Relaxed point defects in Hf2IrGa8 (P4/mmm)

Each is one defect in a periodic cell, named by the atoms that it adds and removes. Nearby atoms may have rearranged, and its site needn't be the most stable one. Unless it was free, the lattice is the bulk crystal's, which may come from another functional.

One interstitial H atom (Ga16HHf4Ir2), relaxed in r2SCAN with the lattice free:
23
Lattice="-4.1715 -4.2487 -0.0109 -8.3429 0 0 20.8573 -0.0273 -10.5655" pbc="T T T"
Ga 10.424 -4.264 -9.239
Ga 6.253 -4.2 -9.188
Ga 8.341 -2.156 -9.23
Ga 12.508 -2.156 -9.23
Ga 6.253 -2.168 -7.285
Ga 10.424 -2.118 -7.297
Hf 8.311 -0.031 -7.288
Hf 12.537 -0.031 -7.288
Ga 6.253 -0.064 -5.362
Ga 6.253 -4.203 -5.321
Ga 4.157 -2.132 -5.306
Ga 8.348 -2.132 -5.306
Ga -2.09 -2.253 -3.361
Ga 2.081 -1.879 -3.399
Hf -4.335 -4.202 -3.329
Hf 0.155 -4.202 -3.329
H -6.262 -3.77 -2.683
Ga -2.09 -4.106 -1.443
Ga -4.351 -2.139 -1.398
Ga 0.17 -2.139 -1.398
Ga -2.09 -0.597 -1.236
Ir -4.17 -0.009 -0.03
Ir -0.011 -0.009 -0.03
